Relaxed structures from a DFT study of self-trapped holes (a peroxide at charge +2) in amorphous In-Ga-Zn oxide (In:Ga:Zn = 5:1:6)

They can include metastable forms and reference structures, such as a clean host or a free molecule. Learned potentials proposed many of the starting structures, and made any amorphous part.

A periodic cell (Ga6In30O90Zn36), relaxed in r2SCAN:
162
Lattice="12.7649 0 0 0 12.7649 0 0 0 12.7649" pbc="T T T"
Zn 3.361 6.743 0.005
O 3.49 0.852 0.058
Zn 3.613 10.043 0.059
O 3.095 4.46 0.238
Zn 6.914 7.867 0.234
O 5.378 11.005 0.2
Ga 5.142 0.088 0.254
Ga 1.906 12.7 0.32
O 8.541 6.836 0.488
Zn 10.255 7.784 0.474
O 5.65 2.893 0.643
Zn 5.893 4.826 0.638
O 9.177 12.439 0.612
Zn 3.676 2.702 0.694
O 5.255 6.685 0.686
O 0.018 4.846 0.852
Zn 8.95 2.437 0.966
O 9.612 4.32 0.997
O 10.982 2.019 1.151
Ga 11.371 3.84 1.45
O 9.963 9.537 1.535
O 2.206 6.714 1.645
Zn 1.992 4.612 1.841
In 0.16 7.019 1.788
O 0.489 9.257 1.829
O 3.887 9.472 1.868
O 11.81 12.286 1.929
O 5.399 0.251 2.098
O 6.692 8.689 2.078
O 2.041 12.165 2.067
O 10.845 6.692 2.226
Zn 6.196 2.14 2.339
In 8.873 5.787 2.353
Ga 5.784 7.091 2.441
In 5.591 10.647 2.428
O 8.063 1.691 2.509
O 6.794 5.485 2.474
Zn 8.588 12.547 2.541
O 2.914 2.571 2.58
In 11.74 10.445 2.789
Zn 8.494 9.21 2.86
In 3.459 0.546 3.011
In 2.348 10.188 3.015
In 11.59 1.202 3.145
O 11.692 3.387 3.233
O 7.583 10.98 3.262
Zn 2.858 6.863 3.492
O 2.163 5.017 3.826
O 8.884 4.171 3.914
O 4.797 6.963 3.904
O 8.692 7.469 3.876
O 4.023 11.276 3.918
O 5.803 3.105 3.954
O 0.247 7.224 4.01
O 9.772 0.481 4.103
In 10.858 7.41 4.227
O 0.655 10.535 4.204
Zn 6.928 4.636 4.283
O 10.791 9.5 4.328
Zn 8.592 2.119 4.438
O 2.697 8.575 4.525
O 0.287 1.041 4.589
Ga 10.58 3.975 4.588
In 2.933 3.218 4.697
O 3.653 1.194 4.968
Zn 0.638 5.374 5.097
O 11.342 5.517 5.089
Zn 0.837 8.731 5.075
Zn 7.407 11.12 5.299
Zn 0.586 12.089 5.35
In 4.558 8.313 5.494
O 6.11 12.532 5.466
In 5.674 1.822 5.584
O 10.604 2.621 5.813
O 1.24 3.522 5.929
In 8.082 7.566 5.943
O 6.578 9.041 5.896
In 4.123 11.981 5.937
Zn 9.995 12.605 5.907
O 7.194 5.632 5.974
Zn 12.569 2.166 6.052
O 7.646 2.341 6.221
O 9.034 10.855 6.271
O 4.452 3.365 6.443
O 10.162 7.772 6.394
O 11.732 11.814 6.4
In 10.952 9.82 6.454
Zn 5.349 5.128 6.622
O 4.127 6.597 6.571
O 2.041 11.888 6.642
O 0.316 9.056 6.932
O 4.19 9.959 6.868
Zn 11.134 6.104 6.96
O 0.317 5.772 7.148
Zn 7.92 4.326 7.574
Zn 10.436 3.074 7.746
O 9.778 5.022 7.717
In 2.19 9.963 7.7
O 4.17 0.469 7.772
O 9.738 0.236 7.918
In 1.119 3.945 8.039
In 6.074 9.683 8.012
In 7.853 1.236 8.051
O 12.264 2.547 8.058
Zn 0.45 7.413 8.092
O 7.016 11.974 8.087
Ga 2.307 0.161 8.275
Zn 11.577 12.343 8.307
O 6.149 4.593 8.383
In 4.27 2.725 8.544
O 8.056 9.12 8.479
In 3.749 6.609 8.584
O 10.847 10.356 8.614
In 8.834 11.076 8.556
O 2.966 4.646 8.668
O 2.224 8.05 8.668
O 2.151 1.954 8.755
O 8.87 2.886 8.885
O 5.509 7.802 8.938
Zn 5.41 12.52 9.138
O 6.146 1.697 9.195
O 2.651 11.309 9.207
O 0.417 12.673 9.234
O 11.704 7.001 9.4
Zn 10.036 5.829 9.455
O 5.34 10.632 9.791
In 6.318 5.843 10.038
In 11.307 8.941 10.035
In 0.252 1.828 10.157
O 8.33 6.42 10.165
Zn 8.181 8.345 10.228
O 0.739 3.892 10.373
Zn 1.19 11.333 10.445
O 0.506 9.429 10.514
Zn 9.826 2.849 10.628
O 4.298 3.023 10.634
O 4.324 6.1 10.616
Zn 1.895 8.061 10.616
Zn 4.939 8.724 10.582
O 8.43 11.401 10.81
O 11.071 1.418 10.867
In 2.833 4.503 10.885
O 10.533 4.756 11.049
In 6.275 2.604 11.235
O 1.654 6.309 11.323
Zn 6.55 10.872 11.301
O 9.759 8.778 11.382
O 6.733 8.86 11.442
In 12.497 5.533 11.489
O 6.252 0.449 11.642
O 6.917 4.647 11.691
O 3.422 8.514 11.713
Zn 8.242 0.35 11.753
O 8.383 2.254 11.854
Zn 8.796 5.301 11.99
O 11.552 11.065 12.007
O 0.673 0.862 12.145
O 1.914 11 12.286
In 9.563 10.578 12.476
O 12.122 7.582 12.58
In 0.215 9.662 12.614
In 11.436 0.357 12.686

A periodic cell (Ga6In30O90Zn36), relaxed in r2SCAN:
162
Lattice="12.7649 0 0 0 12.7649 0 0 0 12.7649" pbc="T T T"
Zn 3.29 6.652 0.101
O 3.365 0.807 0.225
Zn 3.587 9.979 0.153
Ga 5.013 12.763 0.168
O 3.043 4.389 0.284
Zn 6.967 7.894 0.295
O 8.536 6.792 0.51
Zn 10.238 7.791 0.509
O 9.377 12.478 0.471
Ga 1.704 12.596 0.532
O 5.654 2.848 0.699
Zn 5.93 4.788 0.719
O 5.258 6.658 0.715
Zn 3.682 2.661 0.817
O 12.764 4.903 0.826
O 11.197 2.01 0.944
Zn 9.114 2.293 0.864
O 9.601 4.255 1.007
Ga 11.384 3.841 1.368
O 12.55 12.34 1.43
O 9.941 9.591 1.561
O 2.129 6.741 1.676
Zn 1.853 4.672 1.804
In 0.104 7.125 1.842
O 0.411 9.329 1.916
O 5.502 0.106 2.01
O 3.974 9.505 1.973
O 6.734 8.686 2.122
Zn 6.426 1.942 2.205
O 10.812 6.707 2.243
O 2.239 12.122 2.246
In 8.871 5.764 2.384
O 8.319 1.541 2.452
Ga 5.77 7.096 2.479
In 5.684 10.636 2.502
Zn 8.864 12.431 2.453
O 6.78 5.475 2.55
O 2.996 2.49 2.693
In 12.051 1.163 2.8
In 11.752 10.683 2.858
Zn 8.557 9.253 2.997
In 3.669 0.512 3.07
O 11.752 3.303 3.129
In 2.398 10.206 3.118
O 7.663 11.055 3.321
O 10.618 12.466 3.432
Zn 2.781 6.818 3.514
O 2.071 4.969 3.776
O 6.27 2.81 3.944
O 8.919 4.151 3.902
O 4.704 6.919 3.882
O 8.688 7.49 3.939
O 0.203 7.248 4.076
O 4.217 11.236 4.072
In 10.829 7.428 4.26
O 10.805 9.54 4.332
O 0.66 10.62 4.271
Zn 8.261 2.221 4.392
Zn 6.976 4.646 4.37
Ga 10.625 3.846 4.492
O 2.589 8.559 4.51
O 0.349 1.032 4.585
In 2.858 3.179 4.712
O 3.753 1.149 5.032
O 11.328 5.42 5.042
Zn 0.602 5.397 5.084
Zn 0.739 8.802 5.128
Zn 7.674 11.638 5.318
Zn 10.403 0.263 5.37
O 8.572 0.635 5.476
In 4.412 8.292 5.465
Zn 0.553 12.103 5.496
In 5.661 1.864 5.722
O 10.665 2.504 5.753
O 6.369 8.824 5.935
Zn 12.631 2.176 6.049
O 1.232 3.566 5.956
O 7.153 5.751 5.989
In 8.117 7.727 6.066
In 4.112 11.95 6.068
O 6.135 12.576 6.228
O 4.381 3.476 6.316
O 7.429 2.856 6.379
O 10.229 7.792 6.389
O 8.729 10.467 6.439
O 11.568 11.964 6.438
Zn 5.312 5.231 6.543
In 10.806 9.928 6.452
O 3.975 6.593 6.571
O 2.038 11.911 6.731
Zn 11.141 6.114 6.888
O 0.279 9.149 6.997
O 4.052 9.91 6.963
O 0.304 5.834 7.161
Zn 7.855 4.435 7.513
In 8.093 1.384 7.718
Zn 10.491 3.288 7.654
O 9.737 5.15 7.693
O 4.079 0.647 7.843
In 5.937 9.35 7.936
In 2.097 10.011 7.888
O 12.249 2.641 8.008
In 1.1 4.016 8.059
Zn 0.352 7.486 8.132
Ga 2.244 0.211 8.34
O 5.991 4.581 8.342
O 7.96 8.789 8.44
Zn 11.303 12.315 8.431
In 4.328 2.821 8.5
O 9.364 12.741 8.482
In 3.647 6.581 8.589
O 10.708 10.292 8.628
In 8.591 10.822 8.617
O 2.962 4.63 8.723
O 2.16 8.037 8.741
O 2.082 2.015 8.787
O 8.983 2.957 8.8
Zn 5.553 12.728 8.849
O 6.36 1.694 9.023
O 5.356 7.72 9.045
O 6.289 11.03 9.139
O 0.326 12.64 9.065
O 2.689 11.406 9.339
Zn 10.055 5.857 9.467
O 11.723 7.036 9.544
In 0.258 1.826 10.029
In 6.302 5.622 10.07
In 11.332 9.044 10.139
O 8.282 6.267 10.187
Zn 8.158 8.184 10.256
O 0.721 3.905 10.379
Zn 9.832 2.823 10.539
O 0.561 9.52 10.524
O 4.388 3.038 10.587
Zn 1.195 11.55 10.592
O 11.098 1.405 10.715
O 4.348 6.047 10.713
Zn 1.831 8.071 10.69
In 2.806 4.428 10.93
Zn 4.912 8.031 10.929
O 8.325 11.224 10.894
O 10.539 4.743 11.049
Zn 6.41 10.744 11.146
In 6.313 2.53 11.26
O 1.675 6.276 11.341
In 12.48 5.594 11.449
O 9.702 8.675 11.388
O 6.643 8.751 11.411
Zn 8.218 0.252 11.627
O 6.195 0.447 11.626
O 0.782 0.524 11.791
O 8.428 2.153 11.787
O 6.933 4.549 11.768
O 11.466 10.922 11.84
O 3.333 8.427 11.858
Zn 8.818 5.241 12.015
In 11.465 0.28 12.436
In 9.51 10.504 12.48
O 1.926 10.928 12.458
O 12.124 7.642 12.61
In 0.207 9.702 12.669
O 5.299 10.941 12.756

A periodic cell (Ga6In30O90Zn36), relaxed in r2SCAN:
162
Lattice="12.7649 0 0 0 12.7649 0 0 0 12.7649" pbc="T T T"
Ga 5.098 0.132 0.202
O 5.455 11.027 0.214
O 3.337 4.348 0.298
Zn 7.013 8.011 0.317
O 3.287 0.692 0.425
O 5.649 2.004 0.455
O 8.502 6.768 0.536
Zn 10.204 7.781 0.55
Ga 1.632 12.522 0.636
O 9.537 12.511 0.574
Zn 9.135 2.026 0.721
Zn 3.716 2.556 0.676
O 0.041 4.868 0.842
O 5.327 6.868 0.819
O 11.267 1.988 0.941
O 9.576 4.131 0.949
Zn 3.518 7.669 0.886
Ga 11.38 3.812 1.356
O 12.615 12.338 1.495
O 9.971 9.593 1.581
Zn 2.075 4.646 1.829
O 2.157 6.693 1.793
O 3.833 9.441 1.802
In 0.093 7.012 1.894
O 0.411 9.258 1.943
O 5.434 0.005 2.213
Zn 6.463 1.818 2.199
O 6.801 8.738 2.169
O 10.775 6.615 2.272
O 8.364 1.493 2.439
In 8.868 5.629 2.351
O 2.259 11.996 2.367
In 5.673 10.595 2.496
Zn 8.919 12.383 2.487
O 2.918 2.623 2.632
Ga 5.993 7.061 2.583
O 6.852 5.468 2.74
In 12.065 1.173 2.842
In 3.566 0.639 2.928
In 11.737 10.625 2.884
O 11.754 3.297 3.133
Zn 8.613 9.268 3.085
In 2.359 10.073 3.146
O 7.718 11.057 3.352
O 10.677 12.455 3.487
Zn 2.811 6.726 3.724
O 4.708 7.145 3.796
O 6.268 2.759 3.869
O 8.954 4.066 3.923
O 2.06 4.948 3.863
O 8.658 7.494 4.006
O 0.126 7.195 4.114
In 10.766 7.363 4.295
O 10.747 9.5 4.345
O 0.613 10.568 4.307
O 4.34 10.653 4.259
Zn 8.266 2.156 4.356
Ga 10.65 3.797 4.526
Zn 7.046 4.565 4.454
O 0.416 1.058 4.612
O 2.489 8.482 4.571
In 2.773 3.127 4.745
O 3.699 1.055 4.945
O 11.302 5.368 5.132
Zn 0.565 5.384 5.154
Zn 0.666 8.75 5.175
In 4.46 8.571 5.321
Zn 7.67 11.604 5.296
Zn 10.421 0.256 5.398
O 8.591 0.623 5.547
Zn 0.565 12.092 5.476
In 5.607 1.839 5.625
O 10.7 2.45 5.788
O 1.197 3.563 6.032
O 7.174 5.722 6.048
O 6.402 8.845 6.033
Zn 12.646 2.134 6.128
In 8.102 7.693 6.127
In 4.146 11.884 6.062
O 6.12 12.589 6.062
O 7.381 2.86 6.296
O 4.338 3.444 6.268
O 4.035 6.686 6.378
O 10.225 7.769 6.436
Zn 5.288 5.244 6.48
In 10.81 9.898 6.469
O 8.763 10.518 6.481
O 11.579 11.954 6.466
O 2.045 11.892 6.722
Zn 11.121 6.096 6.965
O 0.216 9.148 7.037
O 4.035 9.891 7.062
O 0.298 5.841 7.249
Zn 7.852 4.382 7.488
In 8.009 1.336 7.621
Zn 10.473 3.255 7.671
O 9.718 5.117 7.769
O 4.104 0.573 7.851
In 2.06 10.021 7.897
In 5.888 9.254 8.031
O 12.227 2.624 8.084
In 1.085 4.012 8.142
Zn 0.276 7.509 8.224
Ga 2.265 0.203 8.327
O 5.942 4.507 8.259
In 3.542 6.644 8.333
Zn 11.301 12.251 8.426
In 4.319 2.792 8.475
O 7.943 8.671 8.471
In 8.529 10.743 8.6
O 9.292 12.753 8.629
O 2.09 2.015 8.74
O 2.977 4.708 8.734
O 2.116 8.065 8.75
O 10.673 10.3 8.657
O 8.952 2.865 8.774
O 6.351 1.669 8.957
O 5.256 7.574 9.085
O 6.343 11 9.081
O 0.306 12.635 9.082
Zn 5.385 12.704 9.178
O 2.655 11.41 9.364
Zn 9.979 5.912 9.52
O 11.615 7.08 9.573
In 6.284 5.487 9.991
In 0.228 1.779 10.054
In 11.281 9.087 10.209
O 8.207 6.222 10.298
Zn 8.11 8.166 10.334
O 0.728 3.821 10.438
Zn 9.84 2.952 10.535
Zn 9.041 0.387 10.596
O 4.379 3.044 10.564
O 0.553 9.472 10.556
Zn 1.163 11.532 10.616
O 10.961 1.298 10.718
Zn 1.902 8.063 10.735
In 2.83 4.534 10.938
O 8.434 11.3 10.854
O 4.532 5.956 11.007
Zn 4.931 7.921 11.007
In 6.336 2.292 11.133
O 10.503 4.742 11.061
O 1.589 6.248 11.135
O 5.707 0.158 11.178
Zn 6.491 10.952 11.188
O 6.605 8.866 11.425
In 12.452 5.576 11.473
O 9.648 8.703 11.463
O 8.427 1.958 11.613
O 0.76 0.513 11.812
O 6.789 4.374 11.79
O 3.374 8.574 11.869
O 11.479 10.87 11.876
Zn 8.663 5.164 12.09
In 11.507 0.23 12.502
In 9.476 10.579 12.529
O 1.875 10.924 12.475
O 12.104 7.569 12.666
In 0.21 9.606 12.692
Zn 5.207 5.119 12.751
Zn 3.675 10.273 12.762

A periodic cell (Ga6In30O90Zn36, charge +2), relaxed in r2SCAN:
162
Lattice="12.7649 0 0 0 12.7649 0 0 0 12.7649" pbc="T T T"
Zn 5.2 5.188 0.011
Ga 4.945 0.168 0.347
O 3.335 4.371 0.313
O 5.646 1.92 0.373
Zn 7.006 8.06 0.392
O 3.196 0.773 0.521
Zn 10.187 7.822 0.548
O 8.489 6.813 0.551
Zn 3.421 7.659 0.613
Ga 1.578 12.545 0.643
O 9.532 12.533 0.579
Zn 9.156 2.085 0.765
Zn 3.681 2.613 0.823
O 0.032 4.907 0.828
O 5.282 6.948 0.795
O 11.258 2.028 0.954
O 9.575 4.187 0.985
O 4.524 10.255 1.149
Ga 11.377 3.853 1.371
O 12.588 12.374 1.479
O 9.971 9.634 1.565
Zn 1.946 4.795 1.684
O 2.124 6.802 1.712
O 3.718 9.216 1.816
In 0.06 7.092 1.867
O 0.387 9.317 1.935
Zn 6.452 1.814 2.196
O 10.78 6.65 2.249
O 5.462 12.703 2.161
O 6.821 8.727 2.279
O 8.337 1.495 2.434
In 8.846 5.675 2.378
O 2.219 11.962 2.373
Zn 8.975 12.412 2.483
Ga 5.931 7.054 2.571
O 3.126 2.53 2.744
O 6.803 5.449 2.672
In 12.083 1.204 2.844
In 5.864 10.613 2.788
In 11.711 10.662 2.891
In 3.555 0.52 3.024
O 11.756 3.321 3.144
Zn 8.723 9.255 3.139
In 2.251 10.052 3.105
O 7.824 11.082 3.442
O 10.697 12.497 3.506
Zn 2.791 6.724 3.623
O 2.006 4.943 3.716
O 4.689 7.033 3.829
O 6.28 2.687 3.923
O 8.908 4.041 3.947
O 8.681 7.396 3.979
O 0.14 7.217 4.101
In 10.793 7.359 4.284
O 10.65 9.507 4.295
O 0.569 10.561 4.347
O 4.355 10.607 4.256
Zn 8.253 2.131 4.35
Zn 6.978 4.547 4.381
Ga 10.619 3.795 4.521
O 2.496 8.478 4.514
O 0.464 1.077 4.613
In 2.772 3.189 4.703
O 3.745 0.914 5.02
Zn 0.543 5.382 5.075
O 11.29 5.369 5.106
Zn 0.705 8.731 5.208
In 4.44 8.485 5.322
Zn 10.463 0.295 5.416
Zn 7.729 11.628 5.387
Zn 0.602 12.109 5.5
O 8.616 0.643 5.559
In 5.564 1.783 5.697
O 10.706 2.455 5.792
O 1.207 3.629 6.002
O 7.151 5.617 6.036
O 6.429 8.746 5.965
Zn 12.669 2.178 6.107
In 8.12 7.567 6.076
In 4.164 11.791 6.056
O 4.285 3.446 6.235
O 6.137 12.513 6.228
O 4.029 6.648 6.4
O 10.229 7.768 6.408
In 10.832 9.902 6.441
O 7.247 2.728 6.498
Zn 5.273 5.198 6.478
O 8.793 10.504 6.506
O 11.608 11.953 6.46
O 2.107 11.907 6.765
Zn 11.105 6.087 6.94
O 0.238 9.172 7.038
O 4.053 9.832 7.066
O 0.274 5.887 7.214
Zn 7.826 4.323 7.51
In 8.12 1.275 7.667
Zn 10.464 3.277 7.675
O 9.681 5.135 7.745
O 4.186 0.759 7.916
In 2.075 10.039 7.948
In 5.963 9.168 7.956
O 12.225 2.671 8.063
In 1.02 4.094 8.123
Zn 0.252 7.539 8.2
O 5.89 4.419 8.3
In 3.547 6.667 8.347
Ga 2.3 0.239 8.356
In 4.115 2.906 8.447
Zn 11.347 12.24 8.431
O 7.982 8.645 8.497
O 10.732 10.267 8.639
In 8.612 10.704 8.604
O 9.392 12.714 8.636
O 2.061 2.058 8.708
O 2.107 8.062 8.739
O 8.942 2.89 8.793
O 2.919 4.753 8.76
Zn 5.534 12.615 8.859
O 6.37 10.923 8.995
O 5.324 7.514 9.062
O 0.347 12.677 9.059
O 2.696 11.448 9.401
Zn 9.979 5.896 9.504
O 6.845 1.09 9.557
O 11.644 7.053 9.599
In 0.213 1.832 10.047
In 6.276 5.521 9.965
In 11.292 9.07 10.215
O 8.206 6.206 10.294
O 0.735 3.887 10.418
Zn 8.137 8.139 10.357
Zn 8.722 0.477 10.508
O 4.428 3.018 10.524
O 0.555 9.505 10.52
Zn 9.868 2.965 10.565
Zn 1.096 11.594 10.598
O 10.988 1.372 10.693
Zn 1.841 8.058 10.701
O 8.412 11.317 10.837
In 2.813 4.55 10.962
O 4.509 5.961 11.002
Zn 4.962 7.906 10.972
Zn 6.561 10.774 10.992
O 10.498 4.774 11.075
In 6.395 2.47 11.175
O 1.621 6.286 11.285
In 12.44 5.631 11.45
O 9.644 8.739 11.459
O 6.607 8.854 11.463
O 8.442 2.044 11.692
O 3.392 8.68 11.693
O 5.127 11.807 11.725
O 0.745 0.568 11.806
O 6.775 4.466 11.833
O 11.486 10.923 11.836
Zn 8.689 5.213 12.113
Zn 3.682 10.537 12.066
O 1.839 10.975 12.439
In 11.469 0.298 12.463
In 9.498 10.628 12.505
O 12.088 7.638 12.638
In 0.196 9.662 12.673

A periodic cell (Ga6In30O90Zn36, charge +2), relaxed in HSE06:
162
Lattice="12.7649 0 0 0 12.7649 0 0 0 12.7649" pbc="T T T"
Zn 5.185 5.189 -0.001
O 3.317 4.367 0.302
Ga 4.921 0.176 0.355
O 5.636 1.917 0.373
Zn 6.992 8.05 0.411
O 3.183 0.79 0.547
O 8.494 6.82 0.548
Zn 10.189 7.843 0.546
Zn 3.426 7.66 0.621
Ga 1.581 12.547 0.642
O 9.557 12.547 0.564
Zn 9.164 2.073 0.756
O 0.016 4.907 0.812
O 5.275 6.934 0.815
Zn 3.684 2.626 0.858
O 11.255 2.031 0.96
O 9.582 4.197 0.985
O 4.508 10.226 1.187
Ga 11.375 3.85 1.368
O 12.613 12.412 1.485
O 9.967 9.663 1.56
Zn 1.919 4.831 1.652
O 2.095 6.825 1.704
O 3.693 9.221 1.821
In 0.045 7.125 1.86
O 0.366 9.341 1.928
Zn 6.445 1.778 2.207
O 10.782 6.665 2.248
O 5.438 12.694 2.162
O 6.806 8.725 2.292
O 8.33 1.48 2.418
In 8.853 5.679 2.361
O 2.248 11.947 2.371
Zn 8.981 12.404 2.462
Ga 5.928 7.049 2.583
O 6.819 5.461 2.675
In 12.074 1.203 2.843
O 3.175 2.53 2.789
In 5.862 10.613 2.794
In 11.707 10.662 2.904
In 3.545 0.52 3.041
O 11.759 3.316 3.136
Zn 8.716 9.264 3.119
In 2.236 10.05 3.104
O 7.811 11.087 3.439
O 10.699 12.487 3.489
Zn 2.782 6.754 3.605
O 2.009 4.965 3.698
O 4.684 7.038 3.833
O 6.292 2.65 3.943
O 8.92 4.026 3.925
O 8.692 7.39 3.942
O 0.132 7.232 4.09
Zn 8.262 2.11 4.332
In 10.795 7.368 4.271
O 10.654 9.505 4.304
O 0.567 10.564 4.333
O 4.397 10.562 4.277
Zn 6.988 4.507 4.351
Ga 10.624 3.8 4.506
O 2.498 8.496 4.519
O 0.408 1.047 4.622
In 2.809 3.265 4.697
O 3.78 0.859 5.024
Zn 0.537 5.393 5.066
O 11.282 5.379 5.084
Zn 0.7 8.744 5.204
In 4.443 8.473 5.334
Zn 10.484 0.296 5.403
Zn 7.736 11.642 5.395
Zn 0.594 12.089 5.519
O 8.635 0.652 5.568
In 5.558 1.758 5.714
O 10.719 2.47 5.778
O 1.233 3.643 5.985
O 7.154 5.572 6.009
In 8.102 7.49 5.996
O 6.435 8.674 5.999
In 4.182 11.759 6.045
Zn 12.686 2.202 6.092
O 4.293 3.439 6.227
O 6.136 12.5 6.253
O 4.033 6.643 6.409
O 10.182 7.759 6.38
In 10.789 9.894 6.449
O 7.212 2.688 6.548
Zn 5.278 5.194 6.494
O 8.783 10.531 6.537
O 11.591 11.924 6.46
O 2.129 11.893 6.758
Zn 11.087 6.089 6.922
O 0.25 9.173 7.039
O 4.075 9.818 7.068
O 0.258 5.88 7.207
Zn 7.822 4.295 7.517
In 8.142 1.267 7.678
Zn 10.48 3.283 7.658
O 9.679 5.13 7.744
O 4.19 0.781 7.924
In 2.095 10.031 7.935
In 5.998 9.159 7.968
O 12.247 2.695 8.051
In 1.03 4.102 8.111
Zn 0.267 7.534 8.188
Ga 2.308 0.234 8.343
O 5.895 4.436 8.311
In 3.553 6.676 8.346
Zn 11.351 12.219 8.43
In 4.106 2.906 8.45
O 7.986 8.692 8.575
O 10.728 10.255 8.642
In 8.612 10.712 8.631
O 2.066 2.054 8.694
O 2.921 4.763 8.747
O 2.118 8.064 8.739
O 9.384 12.709 8.664
O 8.968 2.875 8.778
Zn 5.55 12.626 8.835
O 6.356 10.924 8.999
O 0.349 12.691 9.047
O 5.318 7.519 9.062
O 2.676 11.44 9.382
Zn 9.968 5.896 9.503
O 6.841 1.1 9.575
O 11.636 7.059 9.575
In 0.233 1.835 10.033
In 6.271 5.529 9.971
In 11.295 9.052 10.198
O 8.194 6.212 10.3
O 0.754 3.882 10.405
Zn 8.136 8.147 10.409
Zn 8.666 0.472 10.523
O 4.429 3.035 10.513
O 0.536 9.496 10.539
Zn 9.878 2.955 10.558
Zn 1.094 11.602 10.593
O 11.035 1.407 10.709
Zn 1.834 8.056 10.702
In 2.811 4.553 10.949
O 8.392 11.315 10.865
O 4.507 5.964 10.996
Zn 4.954 7.913 10.966
Zn 6.54 10.769 10.992
O 10.507 4.782 11.069
In 6.383 2.475 11.182
O 1.605 6.273 11.262
In 12.442 5.612 11.446
O 9.672 8.765 11.467
O 6.591 8.853 11.491
O 8.435 2.056 11.687
O 3.385 8.672 11.7
O 0.763 0.571 11.795
O 6.763 4.465 11.82
O 11.504 10.96 11.844
O 5.114 11.792 11.762
Zn 8.685 5.217 12.109
Zn 3.671 10.524 12.104
O 1.828 10.976 12.445
In 11.497 0.323 12.46
In 9.53 10.654 12.493
O 12.096 7.651 12.643
In 0.178 9.68 12.67

A periodic cell (Ga6In30O90Zn36), relaxed in HSE06:
162
Lattice="12.7649 0 0 0 12.7649 0 0 0 12.7649" pbc="T T T"
Zn 3.649 10.264 0.002
Ga 5.073 0.143 0.196
O 5.425 11.043 0.212
O 3.319 4.34 0.286
Zn 6.989 7.985 0.324
O 3.273 0.704 0.402
O 5.641 2.007 0.458
O 8.503 6.77 0.535
Zn 10.204 7.79 0.55
Ga 1.638 12.523 0.625
O 9.555 12.512 0.564
Zn 9.139 2.006 0.715
Zn 3.713 2.558 0.708
O 0.031 4.852 0.85
O 5.312 6.846 0.835
O 9.581 4.135 0.947
Zn 3.508 7.669 0.887
O 11.258 1.983 0.95
Ga 11.373 3.8 1.364
O 12.642 12.375 1.505
O 9.949 9.605 1.582
Zn 2.058 4.674 1.814
O 2.13 6.708 1.792
O 3.828 9.439 1.807
In 0.075 7.038 1.9
O 0.374 9.268 1.933
O 5.408 0.008 2.21
Zn 6.457 1.798 2.204
O 6.758 8.741 2.161
In 8.877 5.624 2.333
O 10.763 6.62 2.283
O 2.305 11.983 2.336
O 8.356 1.478 2.432
In 5.652 10.608 2.485
Zn 8.924 12.372 2.473
Ga 5.971 7.061 2.593
O 2.951 2.612 2.66
In 12.054 1.169 2.846
O 6.878 5.503 2.758
In 11.765 10.633 2.9
In 3.559 0.635 2.95
Zn 8.554 9.264 3.024
O 11.746 3.284 3.134
In 2.398 10.091 3.169
O 7.696 11.059 3.338
O 10.681 12.434 3.475
Zn 2.787 6.747 3.723
O 4.693 7.153 3.805
O 6.28 2.751 3.877
O 8.965 4.063 3.907
O 2.075 4.946 3.857
O 8.671 7.547 4.004
O 0.129 7.185 4.098
In 10.767 7.368 4.296
O 0.661 10.605 4.278
O 4.349 10.657 4.261
Zn 8.269 2.146 4.351
Zn 7.066 4.557 4.445
O 10.9 9.476 4.401
Ga 10.653 3.805 4.523
O 0.369 1.039 4.618
O 2.486 8.499 4.585
In 2.808 3.151 4.749
O 3.707 1.063 4.952
O 11.297 5.377 5.123
Zn 0.63 8.783 5.131
Zn 0.568 5.384 5.153
In 4.453 8.56 5.338
Zn 7.674 11.613 5.295
Zn 10.433 0.247 5.391
Zn 0.562 12.085 5.496
O 8.604 0.624 5.556
In 5.618 1.839 5.626
O 10.709 2.464 5.782
O 1.229 3.561 6.027
O 7.181 5.722 6.033
O 6.109 12.597 6.043
Zn 12.657 2.158 6.117
In 8.093 7.686 6.091
O 6.391 8.813 6.058
In 4.151 11.888 6.066
O 7.386 2.847 6.304
O 4.357 3.436 6.277
O 4.042 6.686 6.398
O 10.195 7.764 6.429
Zn 5.301 5.251 6.504
In 10.8 9.888 6.49
O 8.764 10.519 6.484
O 11.572 11.937 6.472
O 2.061 11.894 6.722
Zn 11.109 6.099 6.96
O 0.236 9.156 7.024
O 4.045 9.897 7.057
O 0.295 5.825 7.242
Zn 7.86 4.384 7.478
In 8.022 1.347 7.634
Zn 10.489 3.258 7.664
O 9.723 5.108 7.776
O 4.107 0.564 7.865
In 2.072 10.013 7.876
In 5.895 9.251 8.042
O 12.249 2.642 8.086
In 1.099 4.009 8.135
Zn 0.289 7.507 8.193
Ga 2.269 0.193 8.331
O 5.964 4.518 8.268
In 3.538 6.65 8.34
Zn 11.3 12.24 8.426
In 4.321 2.778 8.474
O 7.937 8.7 8.504
In 8.524 10.746 8.601
O 9.274 12.744 8.636
O 2.103 2.008 8.736
O 2.974 4.717 8.731
O 2.118 8.066 8.749
O 10.666 10.296 8.662
O 8.98 2.848 8.771
O 6.358 1.674 8.956
O 5.234 7.589 9.086
O 6.343 10.997 9.081
O 0.304 12.648 9.078
Zn 5.402 12.707 9.183
O 2.625 11.388 9.352
Zn 9.977 5.912 9.525
O 11.59 7.103 9.507
In 0.237 1.775 10.049
In 6.282 5.475 10.002
In 11.275 9.065 10.188
O 8.195 6.224 10.302
O 0.746 3.799 10.447
Zn 8.101 8.173 10.356
Zn 9.852 2.942 10.536
O 4.394 3.061 10.543
Zn 9.041 0.381 10.606
O 0.523 9.45 10.577
Zn 1.143 11.524 10.612
O 10.974 1.297 10.729
Zn 1.881 8.046 10.734
In 2.832 4.528 10.925
O 8.43 11.295 10.873
O 4.535 5.953 11
Zn 4.917 7.924 11.003
In 6.332 2.289 11.137
O 10.521 4.745 11.061
O 1.573 6.224 11.121
O 5.709 0.17 11.185
Zn 6.49 10.955 11.198
O 6.591 8.859 11.443
In 12.467 5.527 11.504
O 9.666 8.718 11.463
O 8.421 1.961 11.608
O 0.759 0.516 11.803
O 6.783 4.367 11.784
O 3.356 8.563 11.872
O 11.492 10.893 11.892
Zn 8.659 5.168 12.087
In 11.525 0.241 12.51
In 9.504 10.589 12.521
O 1.852 10.92 12.471
Zn 5.19 5.109 12.74
O 12.105 7.554 12.676
In 0.189 9.608 12.692
